Relaxed structures from a DFT study of a single Pt adatom on Pt(111) under 3% of biaxial compression

They can include metastable forms and reference structures, such as a clean host or a free molecule. Learned potentials proposed many of the starting structures, and made any amorphous part.

A clean slab (Pt64), relaxed in r2SCAN+rVV10 with the first 32 atoms held:
64
Lattice="10.7705 0 0 5.3852 9.3275 0 0 0 22.3" pbc="T T F"
Pt 1.346 0.777 2
Pt 4.039 0.777 2
Pt 6.731 0.777 2
Pt 9.424 0.777 2
Pt 2.693 3.109 2
Pt 5.385 3.109 2
Pt 8.078 3.109 2
Pt 10.77 3.109 2
Pt 4.039 5.441 2
Pt 6.731 5.441 2
Pt 9.424 5.441 2
Pt 12.117 5.441 2
Pt 5.385 7.773 2
Pt 8.078 7.773 2
Pt 10.77 7.773 2
Pt 13.463 7.773 2
Pt 2.693 1.555 4.266
Pt 5.385 1.555 4.266
Pt 8.078 1.555 4.266
Pt 10.77 1.555 4.266
Pt 4.039 3.887 4.266
Pt 6.731 3.887 4.266
Pt 9.424 3.887 4.266
Pt 12.117 3.887 4.266
Pt 5.385 6.218 4.266
Pt 8.078 6.218 4.266
Pt 10.77 6.218 4.266
Pt 13.463 6.218 4.266
Pt 6.731 8.55 4.266
Pt 9.424 8.55 4.266
Pt 12.117 8.55 4.266
Pt 14.809 8.55 4.266
Pt 0 0 6.603
Pt 2.693 0 6.603
Pt 5.385 0 6.603
Pt 8.078 0 6.603
Pt 1.346 2.332 6.603
Pt 4.039 2.332 6.603
Pt 6.732 2.332 6.603
Pt 9.424 2.332 6.603
Pt 2.693 4.664 6.603
Pt 5.385 4.664 6.603
Pt 8.078 4.664 6.603
Pt 10.77 4.664 6.603
Pt 4.039 6.996 6.603
Pt 6.731 6.996 6.603
Pt 9.424 6.996 6.603
Pt 12.117 6.996 6.603
Pt 1.346 0.777 8.957
Pt 4.039 0.777 8.957
Pt 6.731 0.777 8.957
Pt 9.424 0.777 8.957
Pt 2.693 3.109 8.957
Pt 5.385 3.109 8.957
Pt 8.078 3.109 8.957
Pt 10.77 3.109 8.957
Pt 4.039 5.441 8.957
Pt 6.731 5.441 8.957
Pt 9.424 5.441 8.957
Pt 12.117 5.441 8.957
Pt 5.385 7.773 8.957
Pt 8.078 7.773 8.957
Pt 10.77 7.773 8.957
Pt 13.463 7.773 8.957

A clean slab (Pt64), relaxed in PBEsol with the first 32 atoms held:
64
Lattice="10.7504 0 0 5.3752 9.3101 0 0 0 22.2585" pbc="T T F"
Pt 1.344 0.776 1.996
Pt 4.031 0.776 1.996
Pt 6.719 0.776 1.996
Pt 9.407 0.776 1.996
Pt 2.688 3.103 1.996
Pt 5.375 3.103 1.996
Pt 8.063 3.103 1.996
Pt 10.75 3.103 1.996
Pt 4.031 5.431 1.996
Pt 6.719 5.431 1.996
Pt 9.407 5.431 1.996
Pt 12.094 5.431 1.996
Pt 5.375 7.758 1.996
Pt 8.063 7.758 1.996
Pt 10.75 7.758 1.996
Pt 13.438 7.758 1.996
Pt 2.688 1.552 4.259
Pt 5.375 1.552 4.259
Pt 8.063 1.552 4.259
Pt 10.75 1.552 4.259
Pt 4.031 3.879 4.259
Pt 6.719 3.879 4.259
Pt 9.407 3.879 4.259
Pt 12.094 3.879 4.259
Pt 5.375 6.207 4.259
Pt 8.063 6.207 4.259
Pt 10.75 6.207 4.259
Pt 13.438 6.207 4.259
Pt 6.719 8.534 4.259
Pt 9.407 8.534 4.259
Pt 12.094 8.534 4.259
Pt 14.782 8.534 4.259
Pt 0 0 6.586
Pt 2.688 0 6.586
Pt 5.375 0 6.586
Pt 8.063 0 6.586
Pt 1.344 2.328 6.586
Pt 4.031 2.328 6.586
Pt 6.719 2.328 6.586
Pt 9.407 2.328 6.586
Pt 2.688 4.655 6.586
Pt 5.375 4.655 6.586
Pt 8.063 4.655 6.586
Pt 10.75 4.655 6.586
Pt 4.031 6.983 6.586
Pt 6.719 6.983 6.586
Pt 9.407 6.983 6.586
Pt 12.094 6.983 6.586
Pt 1.344 0.776 8.927
Pt 4.031 0.776 8.927
Pt 6.719 0.776 8.927
Pt 9.407 0.776 8.927
Pt 2.688 3.103 8.927
Pt 5.375 3.103 8.927
Pt 8.063 3.103 8.927
Pt 10.75 3.103 8.927
Pt 4.031 5.431 8.927
Pt 6.719 5.431 8.927
Pt 9.407 5.431 8.927
Pt 12.094 5.431 8.927
Pt 5.375 7.758 8.927
Pt 8.063 7.758 8.927
Pt 10.75 7.758 8.927
Pt 13.438 7.758 8.927

A clean slab (Pt64), relaxed in RPBE with the first 32 atoms held:
64
Lattice="10.9551 0 0 5.4775 9.4873 0 0 0 22.6822" pbc="T T F"
Pt 1.369 0.791 2.034
Pt 4.108 0.791 2.034
Pt 6.847 0.791 2.034
Pt 9.586 0.791 2.034
Pt 2.739 3.163 2.034
Pt 5.478 3.163 2.034
Pt 8.216 3.163 2.034
Pt 10.955 3.163 2.034
Pt 4.108 5.534 2.034
Pt 6.847 5.534 2.034
Pt 9.586 5.534 2.034
Pt 12.324 5.534 2.034
Pt 5.478 7.906 2.034
Pt 8.216 7.906 2.034
Pt 10.955 7.906 2.034
Pt 13.694 7.906 2.034
Pt 2.739 1.581 4.34
Pt 5.478 1.581 4.34
Pt 8.216 1.581 4.34
Pt 10.955 1.581 4.34
Pt 4.108 3.953 4.34
Pt 6.847 3.953 4.34
Pt 9.586 3.953 4.34
Pt 12.324 3.953 4.34
Pt 5.478 6.325 4.34
Pt 8.216 6.325 4.34
Pt 10.955 6.325 4.34
Pt 13.694 6.325 4.34
Pt 6.847 8.697 4.34
Pt 9.586 8.697 4.34
Pt 12.324 8.697 4.34
Pt 15.063 8.697 4.34
Pt 0 0 6.713
Pt 2.739 0 6.713
Pt 5.478 0 6.713
Pt 8.216 0 6.713
Pt 1.369 2.372 6.713
Pt 4.108 2.372 6.713
Pt 6.847 2.372 6.713
Pt 9.586 2.372 6.713
Pt 2.739 4.744 6.713
Pt 5.478 4.744 6.713
Pt 8.216 4.744 6.713
Pt 10.955 4.744 6.713
Pt 4.108 7.115 6.713
Pt 6.847 7.115 6.713
Pt 9.586 7.115 6.713
Pt 12.324 7.115 6.713
Pt 1.369 0.791 9.106
Pt 4.108 0.791 9.106
Pt 6.847 0.791 9.106
Pt 9.586 0.791 9.106
Pt 2.739 3.163 9.106
Pt 5.478 3.163 9.106
Pt 8.216 3.163 9.106
Pt 10.955 3.163 9.106
Pt 4.108 5.534 9.106
Pt 6.847 5.534 9.106
Pt 9.586 5.534 9.106
Pt 12.324 5.534 9.106
Pt 5.478 7.906 9.106
Pt 8.216 7.906 9.106
Pt 10.955 7.906 9.106
Pt 13.694 7.906 9.106
